Relaxed crystal structures

Ru2Cu3 (I4/mmm), relaxed in r2SCAN:
{"group": "I4/mmm", "cell": {"a": 2.693, "c": 17.188}, "sites": [["Ru", "4e", 0, 0, 0.2003], ["Cu", "2a", 0, 0, 0], ["Cu", "4e", 0, 0, 0.4072]]}

Ru2Cu3 (P-3m1), relaxed in r2SCAN:
{"group": "P-3m1", "cell": {"a": 2.654, "c": 164.292}, "sites": [["Ru", "2d", "1/3", "2/3", 0.0065], ["Ru", "2d", "2/3", "1/3", 0.0196], ["Ru", "2d", "1/3", "2/3", 0.0327], ["Ru", "2d", "2/3", "1/3", 0.0458], ["Ru", "2d", "1/3", "2/3", 0.0589], ["Ru", "2d", "2/3", "1/3", 0.072], ["Ru", "2d", "1/3", "2/3", 0.0851], ["Ru", "2d", "2/3", "1/3", 0.0982], ["Ru", "2d", "1/3", "2/3", 0.1113], ["Ru", "2d", "2/3", "1/3", 0.1244], ["Ru", "2d", "1/3", "2/3", 0.1375], ["Ru", "2d", "2/3", "1/3", 0.1506], ["Ru", "2d", "1/3", "2/3", 0.1636], ["Ru", "2d", "2/3", "1/3", 0.1768], ["Ru", "2d", "1/3", "2/3", 0.1899], ["Ru", "2d", "2/3", "1/3", 0.2027], ["Cu", "2d", "1/3", "2/3", 0.2158], ["Cu", "2c", 0, 0, 0.2279], ["Cu", "2d", "2/3", "1/3", 0.24], ["Cu", "2d", "1/3", "2/3", 0.2521], ["Cu", "2c", 0, 0, 0.2642], ["Cu", "2d", "2/3", "1/3", 0.2763], ["Cu", "2d", "1/3", "2/3", 0.2884], ["Cu", "2c", 0, 0, 0.3005], ["Cu", "2d", "2/3", "1/3", 0.3126], ["Cu", "2d", "1/3", "2/3", 0.3247], ["Cu", "2c", 0, 0, 0.3368], ["Cu", "2d", "2/3", "1/3", 0.3488], ["Cu", "2d", "1/3", "2/3", 0.3609], ["Cu", "2c", 0, 0, 0.373], ["Cu", "2d", "2/3", "1/3", 0.3851], ["Cu", "2d", "1/3", "2/3", 0.3972], ["Cu", "2c", 0, 0, 0.4093], ["Cu", "2d", "2/3", "1/3", 0.4214], ["Cu", "2d", "1/3", "2/3", 0.4335], ["Cu", "2c", 0, 0, 0.4456], ["Cu", "2d", "2/3", "1/3", 0.4577], ["Cu", "2d", "1/3", "2/3", 0.4698], ["Cu", "2c", 0, 0, 0.4819], ["Cu", "2d", "2/3", "1/3", 0.494]]}

Ru2Cu3 (P2/m), relaxed in r2SCAN:
{"group": "P2/m", "cell": {"a": 4.261, "b": 2.668, "c": 86.944, "beta": 89.82}, "sites": [["Ru", "2m", 0.2494, 0, 0.009], ["Ru", "2n", 0.7488, 0.5, 0.0181], ["Ru", "2n", 0.2477, 0.5, 0.036], ["Ru", "2m", 0.7471, 0, 0.0451], ["Ru", "2m", 0.246, 0, 0.063], ["Ru", "2n", 0.7454, 0.5, 0.0722], ["Ru", "2n", 0.2442, 0.5, 0.0901], ["Ru", "2m", 0.7436, 0, 0.0992], ["Ru", "2m", 0.2425, 0, 0.1172], ["Ru", "2n", 0.7419, 0.5, 0.1263], ["Ru", "2n", 0.2408, 0.5, 0.1442], ["Ru", "2m", 0.7402, 0, 0.1533], ["Ru", "2m", 0.239, 0, 0.1715], ["Ru", "2n", 0.7383, 0.5, 0.1804], ["Ru", "2n", 0.2371, 0.5, 0.1982], ["Ru", "2m", 0.7368, 0, 0.2067], ["Cu", "2m", 0.2343, 0, 0.2255], ["Cu", "2n", 0.7322, 0.5, 0.2319], ["Cu", "2n", 0.2073, 0.5, 0.2511], ["Cu", "2m", 0.7014, 0, 0.2549], ["Cu", "2m", 0.0899, 0, 0.2761], ["Cu", "2n", 0.5815, 0.5, 0.2776], ["Cu", "2m", 0.4454, 0, 0.3006], ["Cu", "2n", 0.9497, 0.5, 0.3001], ["Cu", "2m", 0.8078, 0, 0.3237], ["Cu", "2n", 0.3062, 0.5, 0.324], ["Cu", "2m", 0.1661, 0, 0.3474], ["Cu", "2n", 0.6667, 0.5, 0.3473], ["Cu", "2m", 0.5257, 0, 0.3708], ["Cu", "2n", 0.0254, 0.5, 0.3708], ["Cu", "2m", 0.8843, 0, 0.3943], ["Cu", "2n", 0.3844, 0.5, 0.3943], ["Cu", "2m", 0.2434, 0, 0.4178], ["Cu", "2n", 0.7433, 0.5, 0.4178], ["Cu", "2m", 0.6023, 0, 0.4413], ["Cu", "2n", 0.1023, 0.5, 0.4413], ["Cu", "2m", 0.9613, 0, 0.4648], ["Cu", "2n", 0.4613, 0.5, 0.4648], ["Cu", "2m", 0.3205, 0, 0.4883], ["Cu", "2n", 0.8205, 0.5, 0.4883]]}

Ru2Cu3 (P-3m1), relaxed in r2SCAN:
{"group": "P-3m1", "cell": {"a": 2.651, "c": 41.204}, "sites": [["Ru", "2d", "1/3", "2/3", 0.026], ["Ru", "2d", "2/3", "1/3", 0.0786], ["Ru", "2d", "1/3", "2/3", 0.131], ["Ru", "2d", "2/3", "1/3", 0.1817], ["Cu", "2d", "1/3", "2/3", 0.2342], ["Cu", "2c", 0, 0, 0.2827], ["Cu", "2d", "2/3", "1/3", 0.331], ["Cu", "2d", "1/3", "2/3", 0.3793], ["Cu", "2c", 0, 0, 0.4275], ["Cu", "2d", "2/3", "1/3", 0.4759]]}

Ru2Cu3 (Immm), relaxed in r2SCAN:
{"group": "Immm", "cell": {"a": 2.527, "b": 3.883, "c": 12.875}, "sites": [["Cu", "2a", 0, 0, 0], ["Cu", "4i", 0, 0, 0.1988], ["Ru", "4i", 0, 0, 0.4017]]}

Ru2Cu3 (C2/m), relaxed in r2SCAN:
{"group": "C2/m", "cell": {"a": 9.77, "b": 2.695, "c": 74.812, "beta": 92.64}, "sites": [["Ru", "4i", 0.1774, 0, 0.0115], ["Ru", "4i", 0.4482, 0, 0.016], ["Ru", "4i", 0.803, 0, 0.0389], ["Ru", "4i", 0.0738, 0, 0.0434], ["Ru", "4i", 0.4287, 0, 0.0663], ["Ru", "4i", 0.6995, 0, 0.0709], ["Ru", "4i", 0.0541, 0, 0.0938], ["Ru", "4i", 0.3249, 0, 0.0983], ["Ru", "4i", 0.6798, 0, 0.1212], ["Ru", "4i", 0.9508, 0, 0.1258], ["Ru", "4i", 0.3053, 0, 0.1486], ["Ru", "4i", 0.5759, 0, 0.1532], ["Ru", "4i", 0.9324, 0, 0.1763], ["Ru", "4i", 0.2042, 0, 0.1809], ["Ru", "4i", 0.5545, 0, 0.2029], ["Ru", "4i", 0.83, 0, 0.2077], ["Cu", "4i", 0.1728, 0, 0.2289], ["Cu", "4i", 0.4559, 0, 0.235], ["Cu", "4i", 0.7919, 0, 0.2521], ["Cu", "4i", 0.0814, 0, 0.2598], ["Cu", "4i", 0.4112, 0, 0.2752], ["Cu", "4i", 0.7078, 0, 0.2838], ["Cu", "4i", 0.0332, 0, 0.2982], ["Cu", "4i", 0.3342, 0, 0.3076], ["Cu", "4i", 0.6562, 0, 0.3212], ["Cu", "4i", 0.9607, 0, 0.3312], ["Cu", "4i", 0.2802, 0, 0.3442], ["Cu", "4i", 0.5871, 0, 0.3547], ["Cu", "4i", 0.9047, 0, 0.3672], ["Cu", "4i", 0.2134, 0, 0.378], ["Cu", "4i", 0.5297, 0, 0.3903], ["Cu", "4i", 0.8394, 0, 0.4013], ["Cu", "4i", 0.1548, 0, 0.4134], ["Cu", "4i", 0.4654, 0, 0.4245], ["Cu", "4i", 0.7803, 0, 0.4365], ["Cu", "4i", 0.0913, 0, 0.4477], ["Cu", "4i", 0.4057, 0, 0.4596], ["Cu", "4i", 0.7171, 0, 0.4709], ["Cu", "4i", 0.0314, 0, 0.4828], ["Cu", "4i", 0.3429, 0, 0.4941]]}

Ru2Cu3 (P-3m1), relaxed in r2SCAN:
{"group": "P-3m1", "cell": {"a": 2.653, "c": 82.199}, "sites": [["Ru", "2d", "1/3", "2/3", 0.0131], ["Ru", "2d", "1/3", "2/3", 0.0655], ["Ru", "2d", "1/3", "2/3", 0.1177], ["Ru", "2d", "1/3", "2/3", 0.1703], ["Ru", "2d", "1/3", "2/3", 0.8043], ["Ru", "2d", "1/3", "2/3", 0.8559], ["Ru", "2d", "1/3", "2/3", 0.9084], ["Ru", "2d", "1/3", "2/3", 0.9607], ["Cu", "2c", 0, 0, 0.2462], ["Cu", "2c", 0, 0, 0.3188], ["Cu", "2c", 0, 0, 0.3913], ["Cu", "2c", 0, 0, 0.4638], ["Cu", "2d", "1/3", "2/3", 0.222], ["Cu", "2d", "1/3", "2/3", 0.2946], ["Cu", "2d", "1/3", "2/3", 0.3671], ["Cu", "2d", "1/3", "2/3", 0.4396], ["Cu", "2d", "1/3", "2/3", 0.5121], ["Cu", "2d", "1/3", "2/3", 0.5846], ["Cu", "2d", "1/3", "2/3", 0.6571], ["Cu", "2d", "1/3", "2/3", 0.7296]]}
